Relaxed structures: Fm-3m MgSe(100) on Pm-3m PbTiO3(100)

5 cells of MgSe(100) on 5 of PbTiO3(100), with [03-1] along [012]; the film is strained by +1.9% and +1.9% in the plane and −0.9% along its normal. The learned potential PET-MAD placed the film on the substrate, for up to three pairs of terminations. DFT then relaxed up to 6 Å on each side of the interface, with the rest of the substrate held and the rest of the film rigid, and the same atoms of each slab alone.

The interface (35 Mg, 75 O, 25 Pb, 35 Se and 25 Ti atoms), relaxed in r2SCAN+rVV10:
195
Lattice="3.9296 7.8592 0 -7.8592 3.9296 0 0 0 50.4" pbc="T T F"
O -2.101 1.958 6.923
Pb -7.421 3.977 6.938
Pb -3.491 3.977 6.938
Pb 0.438 3.977 6.938
O -6.03 5.888 6.923
O -2.101 5.888 6.923
O 1.829 5.888 6.923
Pb -3.491 7.907 6.938
Pb 0.438 7.907 6.938
O -2.101 9.817 6.923
O -0.039 1.934 8.844
Ti -1.837 1.986 8.797
O -6.017 3.921 8.806
O -2.087 3.921 8.806
O 1.842 3.921 8.806
Ti -5.766 5.916 8.797
O -3.969 5.864 8.844
Ti -1.837 5.916 8.797
O -0.039 5.864 8.844
Ti 2.093 5.916 8.797
O -2.087 7.851 8.806
O 1.842 7.851 8.806
O -3.969 9.793 8.844
Ti -1.837 9.846 8.797
O -0.039 9.793 8.844
O -2.051 1.951 10.82
O -5.981 5.88 10.82
O -2.051 5.88 10.82
O 1.879 5.88 10.82
O -2.051 9.81 10.82
Pb -7.649 3.962 10.852
Pb -3.72 3.962 10.852
Pb 0.21 3.962 10.852
Pb -3.72 7.891 10.852
Pb 0.21 7.891 10.852
O -3.93 1.965 12.78
Ti -1.965 1.965 12.78
O 0 1.965 12.78
O -5.894 3.93 12.78
O -1.965 3.93 12.78
O 1.965 3.93 12.78
Ti -5.894 5.894 12.78
O -3.93 5.894 12.78
Ti -1.965 5.894 12.78
O 0 5.894 12.78
Ti 1.965 5.894 12.78
O -1.965 7.859 12.78
O 1.965 7.859 12.78
O -3.93 9.824 12.78
Ti -1.965 9.824 12.78
Pb 0 0 14.745
O -1.965 1.965 14.745
Pb -3.93 3.93 14.745
Pb 0 3.93 14.745
O -5.894 5.894 14.745
O -1.965 5.894 14.745
O 1.965 5.894 14.745
Pb -3.93 7.859 14.745
Pb 0 7.859 14.745
O -1.965 9.824 14.745
O -3.93 1.965 16.71
Ti -1.965 1.965 16.71
O 0 1.965 16.71
O -5.894 3.93 16.71
O -1.965 3.93 16.71
O 1.965 3.93 16.71
Ti -5.894 5.894 16.71
O -3.93 5.894 16.71
Ti -1.965 5.894 16.71
O 0 5.894 16.71
Ti 1.965 5.894 16.71
O -1.965 7.859 16.71
O 1.965 7.859 16.71
O -3.93 9.824 16.71
Ti -1.965 9.824 16.71
Pb 0 0 18.675
O -1.965 1.965 18.675
Pb -3.93 3.93 18.675
Pb 0 3.93 18.675
O -5.894 5.894 18.675
O -1.965 5.894 18.675
O 1.965 5.894 18.675
Pb -3.93 7.859 18.675
Pb 0 7.859 18.675
O -1.965 9.824 18.675
Ti -2.038 1.918 20.619
O -3.879 2.028 20.588
O 0.025 2.047 20.598
O -5.87 3.984 20.615
O -1.884 3.966 20.599
Ti -5.971 5.832 20.622
Ti 1.915 5.826 20.623
Ti -2.01 5.861 20.625
O 0.036 5.909 20.603
O -5.861 7.888 20.589
O -1.926 7.858 20.602
Ti -2.035 9.741 20.57
O -3.919 9.853 20.622
O -3.89 5.92 20.708
O 2 7.895 20.693
O -1.86 9.873 22.436
Pb -0.101 3.875 22.518
O -1.831 2.193 22.68
Pb -3.981 3.879 22.657
O -1.768 5.785 22.703
O 1.886 5.768 22.702
O -6.03 6.072 22.685
Pb -4.07 7.736 22.717
Pb 3.785 7.787 22.704
Pb 0.006 7.657 22.821
Ti -2.007 9.745 24.208
O -3.935 2.034 24.337
O -5.895 3.92 24.273
O -1.912 7.911 24.305
O -3.849 9.848 24.25
O -3.929 5.919 24.382
O 2.02 7.963 24.386
Ti -2.102 1.895 24.551
Ti -6.036 5.723 24.553
Ti 2.011 5.733 24.621
Ti -2.138 5.873 24.586
O 0.022 1.855 25.011
O 0.243 6.095 25.019
O -5.683 7.844 24.992
O -2.066 4.086 25.059
Mg -0.157 1.313 27.1
Mg -2.526 4.144 27.125
Se -5.35 4.756 27.15
Mg 0.28 6.588 27.059
Se -2.363 7.046 27.134
Mg -5.125 7.628 27.069
Se -4.646 10.3 27.114
Se 0.901 9.36 27.182
Se 0.101 3.94 27.489
Mg -1.846 9.878 27.506
Se -0.28 1.126 29.906
Mg -2.981 1.553 29.926
Se -2.724 4.294 29.904
Mg -5.409 4.806 29.911
Mg 3.143 6.303 29.898
Se 0.442 6.735 29.897
Mg -2.295 6.997 29.911
Se -4.97 7.502 29.903
Mg 0.093 3.937 30.003
Se -1.891 9.82 29.972
Mg -0.312 1.181 32.623
Se -3.063 1.573 32.623
Se 0.081 3.931 32.623
Mg -2.67 4.324 32.623
Se -5.421 4.717 32.623
Mg 0.474 6.682 32.623
Se -2.277 7.075 32.623
Mg -5.028 7.468 32.623
Mg -1.884 9.826 32.623
Se -4.635 10.219 32.623
Se -0.312 1.181 35.324
Mg -3.063 1.573 35.324
Mg 0.081 3.931 35.324
Se -2.67 4.324 35.324
Mg -5.421 4.717 35.324
Se 0.474 6.682 35.324
Mg -2.277 7.075 35.324
Se -5.028 7.468 35.324
Se -1.884 9.826 35.324
Mg -4.635 10.219 35.324
Mg -0.312 1.181 38.026
Se -3.063 1.573 38.026
Se 0.081 3.931 38.026
Mg -2.67 4.324 38.026
Se -5.421 4.717 38.026
Mg 0.474 6.682 38.026
Se -2.277 7.075 38.026
Mg -5.028 7.468 38.026
Mg -1.884 9.826 38.026
Se -4.635 10.219 38.026
Se -0.312 1.177 40.688
Se -2.669 4.321 40.688
Se 0.474 6.679 40.688
Se -5.027 7.465 40.688
Se -1.884 9.822 40.688
Mg -3.056 1.576 40.784
Mg 0.088 3.934 40.784
Mg -5.414 4.72 40.784
Mg -2.27 7.077 40.784
Mg -4.628 10.221 40.784
Mg -0.307 1.182 43.295
Mg -2.664 4.325 43.295
Mg 0.479 6.683 43.295
Mg -5.022 7.469 43.295
Mg -1.878 9.827 43.295
Se -3.059 1.57 43.497
Se 0.084 3.928 43.497
Se -5.417 4.713 43.497
Se -2.273 7.071 43.497
Se -4.631 10.215 43.497

The strained slab of Fm-3m MgSe(100) alone (35 Mg and 35 Se atoms), relaxed in r2SCAN+rVV10:
70
Lattice="3.9296 7.8592 0 -7.8592 3.9296 0 0 0 30.24" pbc="T T F"
Se -3.067 1.571 6.931
Se 0.077 3.929 6.931
Se -5.425 4.715 6.931
Se -2.281 7.073 6.931
Se -4.639 10.216 6.931
Mg -0.315 1.181 7.153
Mg -2.673 4.323 7.153
Mg 0.471 6.681 7.153
Mg -5.03 7.468 7.153
Mg -1.888 9.825 7.153
Se -0.316 1.179 9.748
Mg -3.067 1.572 9.66
Mg 0.077 3.93 9.66
Se -2.674 4.322 9.748
Mg -5.425 4.716 9.66
Se 0.469 6.68 9.748
Mg -2.281 7.073 9.66
Se -5.032 7.466 9.748
Se -1.888 9.824 9.748
Mg -4.638 10.217 9.66
Mg -0.317 1.18 12.419
Se -3.068 1.573 12.419
Se 0.076 3.931 12.419
Mg -2.675 4.324 12.419
Se -5.426 4.717 12.419
Mg 0.469 6.682 12.419
Se -2.282 7.075 12.419
Mg -5.033 7.468 12.419
Mg -1.889 9.825 12.419
Se -4.64 10.219 12.419
Se -0.317 1.18 15.121
Mg -3.068 1.573 15.121
Mg 0.076 3.931 15.121
Se -2.675 4.324 15.121
Mg -5.426 4.717 15.121
Se 0.469 6.682 15.121
Mg -2.282 7.075 15.121
Se -5.033 7.468 15.121
Se -1.889 9.825 15.121
Mg -4.64 10.219 15.121
Mg -0.317 1.18 17.822
Se -3.068 1.573 17.822
Se 0.076 3.931 17.822
Mg -2.675 4.324 17.822
Se -5.426 4.717 17.822
Mg 0.469 6.682 17.822
Se -2.282 7.075 17.822
Mg -5.033 7.468 17.822
Mg -1.889 9.825 17.822
Se -4.64 10.219 17.822
Se -0.316 1.177 20.485
Se -2.674 4.321 20.485
Se 0.47 6.678 20.485
Se -5.032 7.464 20.485
Se -1.888 9.822 20.485
Mg -3.061 1.576 20.58
Mg 0.083 3.933 20.58
Mg -5.418 4.719 20.58
Mg -2.275 7.077 20.58
Mg -4.632 10.221 20.58
Mg -0.311 1.182 23.091
Mg -2.669 4.325 23.091
Mg 0.475 6.683 23.091
Mg -5.027 7.469 23.091
Mg -1.883 9.827 23.091
Se -3.064 1.57 23.294
Se 0.079 3.928 23.294
Se -5.422 4.713 23.294
Se -2.278 7.071 23.294
Se -4.636 10.215 23.294

The interface (35 Mg, 75 O, 25 Pb, 35 Se and 25 Ti atoms), relaxed in r2SCAN+rVV10:
195
Lattice="3.9296 7.8592 0 -7.8592 3.9296 0 0 0 50.4" pbc="T T F"
O -3.872 2.022 6.612
O 0.057 2.022 6.612
O -5.832 3.98 6.616
O -1.902 3.98 6.616
O -3.872 5.951 6.612
O 0.057 5.951 6.612
O -5.832 7.91 6.616
O -1.902 7.91 6.616
O 2.028 7.91 6.616
O -3.872 9.881 6.612
Ti -2.044 1.895 6.756
Ti -5.974 5.824 6.756
Ti -2.044 5.824 6.756
Ti 1.885 5.824 6.756
Ti -2.044 9.754 6.756
Pb -4.052 3.829 8.448
Pb -0.123 3.828 8.448
Pb -4.052 7.758 8.448
Pb -0.123 7.758 8.448
Pb 3.807 7.758 8.448
O -1.912 2.011 8.581
O -5.841 5.941 8.581
O -1.912 5.941 8.581
O 2.018 5.941 8.581
O -1.912 9.871 8.581
Ti -2.035 1.903 10.601
O -3.887 2.012 10.579
O 0.042 2.012 10.579
O -5.838 3.965 10.581
O -1.908 3.965 10.581
Ti -5.965 5.833 10.601
Ti -2.035 5.833 10.601
Ti 1.895 5.833 10.601
O -3.887 5.941 10.579
O 0.043 5.941 10.579
O -5.838 7.894 10.581
O -1.908 7.894 10.581
O 2.021 7.894 10.581
Ti -2.035 9.762 10.601
O -3.887 9.871 10.579
Pb 0 0 12.521
O -1.965 1.965 12.521
Pb -3.93 3.93 12.521
Pb 0 3.93 12.521
O -5.894 5.894 12.521
O -1.965 5.894 12.521
O 1.965 5.894 12.521
Pb -3.93 7.859 12.521
Pb 0 7.859 12.521
O -1.965 9.824 12.521
O -3.93 1.965 14.486
Ti -1.965 1.965 14.486
O 0 1.965 14.486
O -5.894 3.93 14.486
O -1.965 3.93 14.486
O 1.965 3.93 14.486
Ti -5.894 5.894 14.486
O -3.93 5.894 14.486
Ti -1.965 5.894 14.486
O 0 5.894 14.486
Ti 1.965 5.894 14.486
O -1.965 7.859 14.486
O 1.965 7.859 14.486
O -3.93 9.824 14.486
Ti -1.965 9.824 14.486
Pb 0 0 16.451
O -1.965 1.965 16.451
Pb -3.93 3.93 16.451
Pb 0 3.93 16.451
O -5.894 5.894 16.451
O -1.965 5.894 16.451
O 1.965 5.894 16.451
Pb -3.93 7.859 16.451
Pb 0 7.859 16.451
O -1.965 9.824 16.451
O -3.93 1.965 18.416
Ti -1.965 1.965 18.416
O 0 1.965 18.416
O -5.894 3.93 18.416
O -1.965 3.93 18.416
O 1.965 3.93 18.416
Ti -5.894 5.894 18.416
O -3.93 5.894 18.416
Ti -1.965 5.894 18.416
O 0 5.894 18.416
Ti 1.965 5.894 18.416
O -1.965 7.859 18.416
O 1.965 7.859 18.416
O -3.93 9.824 18.416
Ti -1.965 9.824 18.416
Pb -3.869 3.919 20.303
Pb 3.733 7.95 20.328
O -1.89 1.977 20.351
Pb -0.149 4.101 20.372
O -5.873 5.843 20.439
O -1.98 5.772 20.37
O 2.076 5.81 20.369
Pb -0.144 7.993 20.431
Pb -3.915 8.086 20.36
O -1.981 9.796 20.364
Ti -5.92 5.915 22.23
O -1.898 7.808 22.243
O 1.999 7.851 22.238
O 0.051 5.774 22.271
O 0.004 9.807 22.251
O -1.853 3.906 22.404
Ti 1.925 6.04 22.387
O -3.912 9.691 22.408
Ti -2.061 2.036 22.489
Ti -2.05 5.971 22.469
Ti -2.001 9.892 22.487
O 0.073 1.869 22.568
O -5.87 3.929 22.614
O -3.958 5.789 22.624
O -5.843 7.74 22.564
Pb -0.062 4.207 24.143
O -2.031 1.792 24.272
O -1.7 5.938 24.26
O 1.935 5.855 24.252
Pb -0.148 7.967 24.346
Pb -4.227 8.205 24.301
O -1.854 9.585 24.269
Pb -0.029 0.427 24.42
Pb -4.203 4.189 24.409
O -5.916 5.586 25.028
Mg -5.918 5.728 26.997
Se -0.82 2.068 27.451
Se -3.102 5.249 27.46
Se 0.009 7.592 27.465
Se -5.525 8.418 27.464
Se -2.346 10.672 27.458
Mg -3.51 2.497 27.691
Mg -0.43 4.831 27.702
Mg 2.775 7.159 27.69
Mg -2.734 8.001 27.705
Mg -0.723 2.056 30.179
Mg -3.201 5.235 30.186
Se -5.891 5.618 30.186
Mg 0.004 7.586 30.231
Mg -5.511 8.309 30.194
Mg -2.34 10.778 30.166
Se -3.517 2.465 30.265
Se -0.399 4.837 30.266
Se 2.742 7.174 30.264
Se -2.742 7.977 30.273
Se -0.78 2.073 32.932
Mg -3.531 2.466 32.932
Mg -0.387 4.824 32.932
Se -3.138 5.217 32.932
Mg -5.888 5.61 32.932
Mg 2.757 7.182 32.932
Se 0.006 7.575 32.932
Mg -2.745 7.968 32.932
Se -5.496 8.361 32.932
Se -2.352 10.719 32.932
Mg -0.78 2.073 35.633
Se -3.531 2.466 35.633
Se -0.387 4.824 35.633
Mg -3.138 5.217 35.633
Se -5.888 5.61 35.633
Se 2.757 7.182 35.633
Mg 0.006 7.575 35.633
Se -2.745 7.968 35.633
Mg -5.496 8.361 35.633
Mg -2.352 10.719 35.633
Se -0.78 2.073 38.334
Mg -3.531 2.466 38.334
Mg -0.387 4.824 38.334
Se -3.138 5.217 38.334
Mg -5.888 5.61 38.334
Mg 2.757 7.182 38.334
Se 0.006 7.575 38.334
Mg -2.745 7.968 38.334
Se -5.496 8.361 38.334
Se -2.352 10.719 38.334
Se -3.53 2.463 40.997
Se -0.386 4.821 40.997
Se -5.888 5.607 40.997
Se 2.757 7.178 40.997
Se -2.744 7.964 40.997
Mg -0.773 2.076 41.093
Mg -3.131 5.219 41.093
Mg 0.013 7.577 41.093
Mg -5.488 8.363 41.093
Mg -2.345 10.721 41.093
Mg -3.525 2.468 43.603
Mg -0.381 4.825 43.603
Mg -5.883 5.611 43.603
Mg 2.762 7.183 43.603
Mg -2.739 7.969 43.603
Se -0.776 2.07 43.806
Se -3.134 5.213 43.806
Se 0.01 7.571 43.806
Se -5.492 8.357 43.806
Se -2.348 10.715 43.806
